Relaxed crystal structures

InSiPS2 (P63/mmc), relaxed in r2SCAN+rVV10:
{"group": "P6_3/mmc", "cell": {"a": 3.879, "c": 15.292}, "sites": [["In", "2a", 0, 0, 0], ["Si", "2c", "1/3", "2/3", 0.25], ["P", "2d", "1/3", "2/3", 0.75], ["S", "4f", "1/3", "2/3", 0.0909]]}

InSiPS2 (C2221), relaxed in r2SCAN+rVV10:
{"group": "C222_1", "cell": {"a": 5.417, "b": 15.846, "c": 5.299}, "sites": [["P", "4a", 0.2767, 0, 0], ["In", "4b", 0, 0.9002, 0.25], ["Si", "4b", 0.5, 0.0873, 0.25], ["S", "8c", 0.7238, 0.1729, 0.0504]]}

InSiPS2 (Cc), relaxed in r2SCAN+rVV10:
{"group": "Cc", "cell": {"a": 11.617, "b": 6.447, "c": 7.059, "beta": 120.52}, "sites": [["Si", "4a", 0, 0.0716, 0], ["In", "4a", 0.3254, 0.1047, -0.0058], ["P", "4a", 0.1159, 0.1016, 0.3739], ["S", "4a", 0.4815, 0.0999, 0.4037], ["S", "4a", 0.8051, 0.0477, 0.3449]]}

InSiPS2 (P63mc), relaxed in r2SCAN+rVV10:
{"group": "P6_3mc", "cell": {"a": 11.298, "c": 6.476}, "sites": [["P", "6c", 0.1265, 0.8735, 0], ["In", "6c", 0.1255, 0.8745, 0.6074], ["Si", "6c", 0.2343, 0.7657, 0.1335], ["S", "6c", 0.2378, 0.7622, 0.4569], ["S", "6c", 0.4383, 0.5617, 0.0073]]}

InSiPS2 (P222), relaxed in r2SCAN+rVV10:
{"group": "P222", "cell": {"a": 5.595, "b": 5.832, "c": 60.119}, "sites": [["In", "1a", 0, 0, 0], ["In", "1e", 0.5, 0.5, 0], ["In", "2s", 0, 0.5, 0.0506], ["In", "2r", 0.5, 0, 0.0505], ["In", "2q", 0, 0, 0.1006], ["In", "2t", 0.5, 0.5, 0.1016], ["In", "2s", 0, 0.5, 0.1517], ["In", "2r", 0.5, 0, 0.1515], ["In", "2q", 0, 0, 0.2014], ["Si", "2t", 0.5, 0.5, 0.1983], ["P", "4u", 0.2497, 0.2499, 0.0253], ["P", "4u", 0.2522, 0.7483, 0.0758], ["P", "4u", 0.2459, 0.2471, 0.1263], ["P", "4u", 0.2668, 0.7353, 0.1768], ["S", "4u", 0.2805, 0.2947, 0.2191], ["S", "4u", 0.2446, 0.7976, 0.2543], ["Si", "2q", 0, 0, 0.2733], ["Si", "2r", 0.5, 0, 0.2722], ["S", "4u", 0.2539, 0.2018, 0.2912], ["S", "4u", 0.2498, 0.7024, 0.3301], ["Si", "2s", 0, 0.5, 0.3485], ["Si", "2t", 0.5, 0.5, 0.3485], ["S", "4u", 0.2501, 0.2975, 0.3669], ["S", "4u", 0.25, 0.7976, 0.4059], ["Si", "2q", 0, 0, 0.4242], ["Si", "2r", 0.5, 0, 0.4242], ["S", "4u", 0.25, 0.2024, 0.4426], ["S", "4u", 0.25, 0.7024, 0.4816], ["Si", "1g", 0, 0.5, 0.5], ["Si", "1h", 0.5, 0.5, 0.5]]}

InSiPS2 (P21212), relaxed in r2SCAN+rVV10:
{"group": "P2_12_12", "cell": {"a": 5.61, "b": 5.971, "c": 59.923}, "sites": [["In", "2a", 0, 0, -0.0001], ["In", "2b", 0, 0.5, 0.0502], ["In", "2b", 0.5, 0, 0.05], ["In", "2a", 0, 0, 0.0999], ["In", "2a", 0.5, 0.5, 0.1004], ["In", "2b", 0, 0.5, 0.1512], ["In", "2b", 0.5, 0, 0.1496], ["In", "2a", 0, 0, 0.1823], ["P", "4c", 0.2491, 0.2501, 0.025], ["P", "4c", 0.2518, 0.7497, 0.0751], ["P", "4c", 0.2449, 0.2512, 0.1252], ["P", "4c", 0.2966, 0.7173, 0.1767], ["S", "4c", 0.2482, 0.2975, 0.2212], ["Si", "2b", 0, 0.5, 0.2392], ["Si", "2a", 0.5, 0.5, 0.2389], ["S", "4c", 0.2515, 0.6991, 0.2572], ["S", "4c", 0.2499, 0.1982, 0.2952], ["Si", "2a", 0, 0, 0.3135], ["Si", "2b", 0.5, 0, 0.3135], ["S", "4c", 0.2501, 0.8017, 0.3318], ["S", "4c", 0.25, 0.3017, 0.3698], ["Si", "2b", 0, 0.5, 0.3881], ["Si", "2a", 0.5, 0.5, 0.3881], ["S", "4c", 0.25, 0.6982, 0.4064], ["S", "4c", 0.25, 0.1982, 0.4444], ["Si", "2a", 0, 0, 0.4627], ["Si", "2b", 0.5, 0, 0.4627], ["S", "4c", 0.25, 0.8018, 0.481]]}

InSiPS2 (P2), relaxed in r2SCAN+rVV10:
{"group": "P2", "cell": {"a": 5.78, "b": 5.733, "c": 56.911, "beta": 89.86}, "sites": [["S", "1a", 0, 0.21, 0], ["S", "1c", 0.5, 0.7897, 0], ["Si", "2e", 0.2496, -0.0002, 0.018], ["S", "2e", 0.0403, 0.7499, 0.0362], ["S", "2e", 0.458, 0.2499, 0.0362], ["Si", "2e", 0.2487, 0.4998, 0.0543], ["S", "2e", 0.4982, 0.71, 0.0723], ["S", "2e", -0.0018, 0.2897, 0.0723], ["Si", "2e", 0.7478, 0.4998, 0.0903], ["S", "2e", 0.5386, 0.2498, 0.1085], ["S", "2e", 0.9563, 0.7499, 0.1085], ["Si", "2e", 0.747, -0.0001, 0.1267], ["S", "2e", -0.0034, 0.21, 0.1447], ["S", "2e", 0.4967, 0.7898, 0.1447], ["Si", "2e", 0.2462, -0.0001, 0.1627], ["S", "2e", 0.037, 0.75, 0.1808], ["S", "2e", 0.4543, 0.2498, 0.1809], ["Si", "2e", 0.2446, 0.4995, 0.199], ["S", "2e", 0.4939, 0.7087, 0.2172], ["S", "2e", -0.0073, 0.2893, 0.2168], ["Si", "2e", 0.7438, 0.4985, 0.2351], ["S", "2e", 0.5314, 0.2423, 0.2526], ["S", "2e", 0.9572, 0.7564, 0.2521], ["Si", "2e", 0.7565, 0.0075, 0.2715], ["P", "2e", 1.0154, 0.2477, 0.2866], ["S", "2e", 0.5149, 0.778, 0.29], ["In", "2e", 0.7671, 0.4881, 0.3138], ["In", "2e", 0.2394, 0.0156, 0.3159], ["P", "2e", 0.5022, 0.2613, 0.3412], ["P", "2e", 0.0038, 0.7439, 0.3412], ["In", "2e", 0.752, 0.0024, 0.3669], ["In", "2e", 0.2541, 0.5042, 0.3684], ["P", "2e", 0.0009, 0.2497, 0.394], ["P", "2e", 0.5043, 0.7569, 0.3942], ["In", "2e", 0.7525, 0.5027, 0.4204], ["In", "2e", 0.2513, 0.0038, 0.4207], ["P", "2e", 0.5012, 0.2545, 0.4471], ["P", "2e", 0.0013, 0.752, 0.4471], ["In", "2e", 0.7506, 0.0032, 0.4734], ["In", "2e", 0.2507, 0.5033, 0.4736], ["P", "1b", 0, 0.2524, 0.5], ["P", "1d", 0.5, 0.7542, 0.5]]}

InSiPS2 (P21/m), relaxed in r2SCAN+rVV10:
{"group": "P2_1/m", "cell": {"a": 10.868, "b": 3.383, "c": 6.366, "beta": 83.7}, "sites": [["P", "2e", 0.0639, 0.25, 0.9415], ["Si", "2e", 0.1846, 0.25, 0.2165], ["S", "2e", 0.1463, 0.75, 0.4261], ["S", "2e", 0.3671, 0.25, 0.0724], ["In", "2e", 0.411, 0.75, 0.712]]}

SiS2 (Pna21), no spin, relaxed in r2SCAN+rVV10:
{"group": "Pna2_1", "cell": {"a": 5.858, "b": 7.637, "c": 5.762}, "sites": [["Si", "4a", 0.0713, 0.1246, 0], ["S", "4a", 0.0514, 0.1189, 0.372], ["S", "4a", 0.4178, 0.1388, 0.8821]]}

InSiPS2 (P2), relaxed in r2SCAN+rVV10:
{"group": "P2", "cell": {"a": 5.489, "b": 5.801, "c": 7.679, "beta": 110.78}, "sites": [["S", "1a", 0, 0.22, 0], ["S", "1c", 0.5, 0.7843, 0], ["Si", "2e", 0.3155, -0.0089, 0.1515], ["P", "2e", 0.127, 0.7288, 0.2716], ["S", "2e", 0.6309, 0.2328, 0.2963], ["In", "1d", 0.5, 0.519, 0.5], ["In", "1b", 0, -0.0345, 0.5]]}

InSiPS2 (P3m1), relaxed in r2SCAN+rVV10:
{"group": "P3m1", "cell": {"a": 3.692, "c": 9.132}, "sites": [["P", "1b", "1/3", "2/3", 0], ["Si", "1a", 0, 0, 0.1002], ["S", "1a", 0, 0, 0.3346], ["In", "1b", "1/3", "2/3", 0.5167], ["S", "1c", "2/3", "1/3", 0.6593]]}

InSiPS2 (P222), relaxed in r2SCAN:
{"group": "P222", "cell": {"a": 5.605, "b": 5.858, "c": 62.813}, "sites": [["In", "1a", 0, 0, 0], ["In", "1e", 0.5, 0.5, 0], ["In", "2s", 0, 0.5, 0.0485], ["In", "2r", 0.5, 0, 0.0485], ["In", "2q", 0, 0, 0.0966], ["In", "2t", 0.5, 0.5, 0.0975], ["In", "2s", 0, 0.5, 0.1455], ["In", "2r", 0.5, 0, 0.1455], ["In", "2q", 0, 0, 0.193], ["Si", "2t", 0.5, 0.5, 0.1906], ["P", "4u", 0.2498, 0.2499, 0.0243], ["P", "4u", 0.252, 0.7483, 0.0728], ["P", "4u", 0.2462, 0.2468, 0.1213], ["P", "4u", 0.2672, 0.7339, 0.1698], ["S", "4u", 0.2831, 0.2918, 0.2104], ["S", "4u", 0.2463, 0.802, 0.2481], ["Si", "2q", 0, 0, 0.2664], ["Si", "2r", 0.5, 0, 0.2657], ["S", "4u", 0.2527, 0.1971, 0.284], ["S", "4u", 0.2499, 0.6974, 0.3261], ["Si", "2s", 0, 0.5, 0.3441], ["Si", "2t", 0.5, 0.5, 0.344], ["S", "4u", 0.2501, 0.3025, 0.362], ["S", "4u", 0.25, 0.8025, 0.4041], ["Si", "2q", 0, 0, 0.422], ["Si", "2r", 0.5, 0, 0.422], ["S", "4u", 0.25, 0.1975, 0.44], ["S", "4u", 0.25, 0.6975, 0.4821], ["Si", "1g", 0, 0.5, 0.5], ["Si", "1h", 0.5, 0.5, 0.5]]}

InSiPS2 (P21/c), relaxed in r2SCAN+rVV10:
{"group": "P2_1/c", "cell": {"a": 6.388, "b": 23.37, "c": 6.575, "beta": 102.41}, "sites": [["In", "4e", 0.0793, 0.1989, 0.1346], ["In", "4e", 0.4001, 0.6998, 0.8617], ["Si", "4e", 0.0944, 0.0456, 0.119], ["Si", "4e", 0.4156, 0.6183, 0.3907], ["P", "4e", 0.0691, 0.6123, 0.2248], ["P", "4e", 0.4845, 0.2011, 0.2446], ["S", "4e", -0.0008, 0.2024, 0.741], ["S", "4e", 0.0078, 0.0357, 0.7875], ["S", "4e", 0.4352, 0.0504, 0.2488], ["S", "4e", 0.4736, 0.1138, 0.7852]]}
